Relaxed surfaces of ThY2SiN4O (I4/mcm)

Miller indices refer to the conventional cell with roughly a = 6.4 Å, c = 10.8 Å. A slab's termination, or an adsorbate's site, needn't be the most stable one. Unless it was free, the lattice is the bulk crystal's, which may come from another functional.

A (101) slab (32 N, 8 O, 8 Si, 8 Th and 16 Y atoms), relaxed in r2SCAN:
72
Lattice="7.087 0 0 -1.3114 11.4179 0 0 0 26.6578" pbc="T T F"
N 2.379 0.615 8.125
O 2.961 5.495 8.143
N 5.691 6.245 8.226
Y 0.594 1.972 8.727
Y 3.508 7.522 8.665
N 5.196 1.844 8.81
N 1.103 7.762 8.994
Si 3.474 1.558 9.087
Th 4.709 4.449 9.146
Si -0.601 7.4 9.17
N 5.531 8.926 9.311
Th 0.732 10.168 9.384
N 2.531 3.032 9.493
Y 1.341 5.209 9.527
Y 4.291 10.854 9.734
O -0.149 3.648 10.231
O 2.85 9.341 10.408
N 0.538 0.631 10.495
N 3.614 0.688 10.615
N 3.564 6.526 10.684
N -0.534 6.668 10.789
Y 5.636 1.982 11.453
Y 1.501 7.631 11.508
N 4.371 3.889 11.68
N 0.188 9.587 11.733
Th 2.213 2.496 11.899
Th 5.066 8.154 11.928
Si 3.528 5.376 11.983
Si -0.692 11.073 11.967
N 1.817 5.113 12.103
N 4.693 10.849 12.152
Y -0.445 5.049 12.351
Y 2.434 10.755 12.403
O 4.147 1.506 13.228
N -0.18 2.694 13.249
N 1.493 0.293 13.307
N 4.38 5.937 13.408
O 0.053 7.125 13.43
N 2.707 8.337 13.351
Y 4.644 3.582 14.307
Y 0.454 9.293 14.255
N 5.282 9.199 14.505
N 2.382 3.518 14.555
Th 6.22 0.476 14.73
Si 0.671 3.255 14.674
Si 3.58 8.975 14.691
Th 1.987 6.135 14.759
N 2.699 10.462 14.925
N -0.172 4.741 14.978
Y 2.698 0.999 15.15
Y 5.651 6.649 15.205
N 4.733 1.962 15.869
N 0.636 2.105 15.974
N 0.585 7.942 16.042
N 3.661 7.999 16.163
O 0.038 10.707 16.25
O 4.348 4.983 16.426
Y 5.684 9.194 16.924
Y 2.858 3.421 17.131
N 1.669 5.599 17.164
Th 2.156 9.88 17.274
N 4.443 11.122 17.346
Si 4.8 1.23 17.488
Th 6.577 4.181 17.512
Si 0.726 7.073 17.571
N 3.096 0.868 17.664
N 6.09 6.786 17.848
Y 3.605 6.658 17.931
Y 0.691 1.109 17.993
N 5.595 2.385 18.431
O 1.238 3.135 18.514
N 1.82 8.015 18.533

A (101) slab (16 N, 4 O, 4 Si, 4 Th and 8 Y atoms), relaxed in r2SCAN with the first 13 atoms held:
36
Lattice="6.3977 0 0 -3.1989 6.3239 0 0 0 26.4724" pbc="T T F"
Y -1.1 3.644 11.246
N 5.458 1.223 12.191
O 3.199 3.088 12.195
N 0.94 4.952 12.199
Y 1.1 2.531 13.144
N 2.259 0.556 13.329
Si 0 5.441 13.575
Th 3.199 5.441 13.575
N -0.94 4.002 13.82
Y 4.299 2.026 14.006
O 0 1.47 14.954
N 2.259 3.334 14.958
N 0.94 5.929 14.95
N 2.091 3.714 7.859
N 2.098 0.927 8.167
Si 3.01 2.35 8.162
Th 0.093 2.402 8.352
Y -2.133 5.317 8.548
N 5.633 0.292 9.35
N 4.085 2.755 9.429
O -0.14 4.519 9.375
Y 2.072 4.232 10.351
N 0.945 2.203 10.565
Si 0.03 0.731 10.828
Th 3.241 0.736 10.917
N -2.19 5.63 10.986
N -2.269 5.279 15.883
Y 1.982 0.958 16.062
Th 0.088 3.871 16.328
Si 3.233 3.858 16.324
N 4.302 2.544 16.518
Y 5.115 0.471 16.854
N 2.29 4.495 17.598
O -0.192 5.793 17.605
N 0.604 1.2 17.83
Y -2.163 5.595 18.47

A (112) slab (24 N, 6 O, 6 Si, 6 Th and 12 Y atoms), relaxed in r2SCAN:
54
Lattice="7.087 0 0 0 9.0478 0 0 0 26.0668" pbc="T T F"
N 6.068 2.876 8.001
O 4.406 0.099 8.109
Si 0.567 2.346 8.117
Y 3.957 2.182 8.334
N 1.747 3.488 8.505
N 1.119 0.818 8.576
Th 6.208 8.675 9.434
N 4.808 6.587 9.546
N 0.779 6.763 9.524
Y 2.685 8.4 9.463
Y 2.711 5.233 9.613
Th 6.382 4.701 9.662
N 4.092 3.603 10.417
N 3.92 0.974 10.582
Y 1.771 2.219 10.775
N 6.601 2.288 10.983
Si 4.895 2.268 11.225
O 1.359 4.501 11.294
Si 4.826 6.729 11.302
O 1.452 9.03 11.435
N 3.149 6.709 11.638
Y 0.911 6.802 11.864
N 5.732 8.095 11.902
N 5.731 5.44 12.031
Th 3.411 0.046 13.033
Y 6.954 0.682 13.033
N 4.858 2.309 12.976
Y 6.954 3.776 13.033
Th 3.411 4.494 13.033
N 1.964 2.309 13.091
N 1.091 5.44 14.036
Y 5.911 6.802 14.203
N 1.09 8.095 14.164
N 3.673 6.709 14.429
O 5.37 9.03 14.632
Si 1.927 2.268 14.841
O 5.463 4.501 14.773
Si 1.996 6.729 14.765
N 0.221 2.288 15.084
Y 5.051 2.219 15.292
N 2.902 0.974 15.484
N 2.73 3.603 15.65
Th 0.44 4.701 16.405
Y 4.111 5.233 16.454
N 2.014 6.587 16.521
N 6.043 6.763 16.542
Y 4.137 8.4 16.604
Th 0.614 8.675 16.633
N 5.703 0.818 17.49
N 5.075 3.488 17.562
Y 2.865 2.182 17.733
Si 6.255 2.346 17.95
O 2.416 0.099 17.958
N 0.754 2.876 18.066

A (111) slab (40 N, 10 O, 10 Si, 10 Th and 20 Y atoms), relaxed in r2SCAN:
90
Lattice="9.0478 0 0 -4.5239 11.8111 0 0 0 26.0672" pbc="T T F"
Si -2.299 8.492 8.129
Th 4.504 2.308 8.22
N 6.469 1.022 8.272
Y 2.252 5.108 8.302
O 4.543 4.576 8.394
N -0.821 9.212 8.405
N 5.39 9.423 8.401
N -2.483 6.899 8.543
O 0.134 5.379 8.849
Y 0.723 10.765 8.949
Y 3.865 11.013 8.924
N 2.308 3.086 9.025
Y 6.815 4.917 9.342
N 2.292 9.109 9.409
N 3.571 0.613 9.53
N 0.859 0.502 9.83
Si 2.147 1.593 9.919
Si 6.817 1.624 9.891
Th 0.066 7.513 9.926
Th 4.466 7.756 9.968
N 2.457 6.145 10.24
Y -2.261 10.451 10.235
N 5.417 2.643 10.317
N -1.022 2.701 10.45
N 6.841 0.127 10.765
Y 0.635 4.079 10.875
Y 3.812 4.172 11.007
O 4.513 10.021 11.012
O 0.013 10.212 11.008
N -2.231 8.27 11.167
N 5.485 5.652 11.382
N 2.253 2.234 11.543
N -0.94 5.666 11.46
Y 2.269 9.83 11.61
Si -2.267 6.7 11.912
Si 2.312 6.67 11.944
Th -0.015 0.821 12.037
Th 4.498 0.751 11.979
Y 6.781 3.577 12.341
N 0.959 7.719 12.288
N 3.614 7.719 12.397
N -2.21 11.24 12.484
N 2.304 5.138 12.72
O 0 3.306 13.034
O 4.524 3.306 13.034
Y -0.728 9.2 13
Y 5.252 9.224 13.067
N 6.743 1.474 13.347
N -2.314 7.184 13.583
Y 2.267 3.036 13.726
N 0.91 10.705 13.67
N 3.565 10.705 13.779
Th 0.015 5.792 14.03
Th 4.55 5.862 14.089
Si 2.212 11.754 14.123
Si -2.257 11.724 14.155
N 6.795 4.379 14.525
Y 2.255 8.594 14.457
N 0.94 0.947 14.607
N 3.563 0.961 14.685
N -2.293 10.154 14.9
Y 5.236 2.441 15.06
O 4.511 8.212 15.059
O 0.011 8.403 15.055
Y -0.635 2.534 15.192
N 2.207 6.486 15.302
N 1.022 3.912 15.617
N 6.591 0.468 15.827
N 3.631 3.97 15.75
Y -2.263 7.973 15.832
Si 6.901 5.02 16.149
Th 0.058 10.669 16.099
Th 4.458 10.911 16.142
Si 2.231 4.989 16.176
N -0.859 6.111 16.237
N 5.476 6 16.538
Y 2.233 1.696 16.725
N 2.232 9.315 16.659
N 6.74 3.527 17.043
Y 0.659 7.411 17.143
Y 3.801 7.659 17.118
O -0.134 1.234 17.218
N -2.041 11.525 17.524
O 4.504 2.037 17.673
N -0.866 9.001 17.667
N 5.344 9.212 17.662
Y 6.795 1.505 17.765
Th 4.544 4.305 17.847
N 2.579 5.591 17.795
Si -2.224 9.932 17.938

A (100) slab (32 N, 8 O, 8 Si, 8 Th and 16 Y atoms), relaxed in r2SCAN:
72
Lattice="6.3977 0 0 0 10.9104 0 0 0 29.4149" pbc="T T F"
Y 4.356 0 8.107
Y 2.042 5.455 8.107
N 5.204 1.763 8.979
N 1.194 3.693 8.979
N 1.194 7.218 8.979
N 5.204 9.148 8.979
O 3.177 0 9.797
Si 0 2.728 9.826
O 3.221 5.455 9.797
Si 0 8.183 9.826
Th 3.199 2.728 10.191
Th 3.199 8.183 10.191
N 0.86 1.641 10.902
N 5.537 3.814 10.902
N 5.537 7.096 10.902
N 0.86 9.269 10.902
Y 5.458 0 10.963
Y 0.939 5.455 10.963
Y 2.064 0 11.95
Y 4.334 5.455 11.95
N 4.091 1.598 12.157
N 2.306 3.858 12.157
N 2.306 7.053 12.157
N 4.091 9.313 12.157
Th 0 2.728 13.044
Th 0 8.183 13.044
O 6.38 0 13.094
O 0.018 5.455 13.094
Si 3.199 2.728 13.17
Si 3.199 8.183 13.17
N 2.243 1.605 14.057
N 4.155 3.85 14.057
N 4.155 7.06 14.057
N 2.243 9.306 14.057
Y 4.278 0 14.206
Y 2.12 5.455 14.206
Y 1.079 0 15.209
Y 5.319 5.455 15.209
N 5.442 1.605 15.358
N 0.956 3.85 15.358
N 0.956 7.06 15.358
N 5.442 9.306 15.358
Si 0 2.728 16.245
Si 0 8.183 16.245
O 3.181 0 16.321
O 3.217 5.455 16.321
Th 3.199 2.728 16.371
Th 3.199 8.183 16.371
N 0.892 1.598 17.258
N 5.505 3.858 17.258
N 5.505 7.053 17.258
N 0.892 9.313 17.258
Y 5.263 0 17.465
Y 1.135 5.455 17.465
Y 2.26 0 18.451
N 4.059 1.641 18.513
N 2.339 3.814 18.513
Y 4.138 5.455 18.451
N 2.339 7.096 18.513
N 4.059 9.269 18.513
Th 0 2.728 19.224
Th 0 8.183 19.224
O 6.376 0 19.618
Si 3.199 2.728 19.589
O 0.022 5.455 19.618
Si 3.199 8.183 19.589
N 2.005 1.763 20.436
N 4.393 3.693 20.436
N 4.393 7.218 20.436
N 2.005 9.148 20.436
Y 1.157 0 21.308
Y 5.24 5.455 21.308
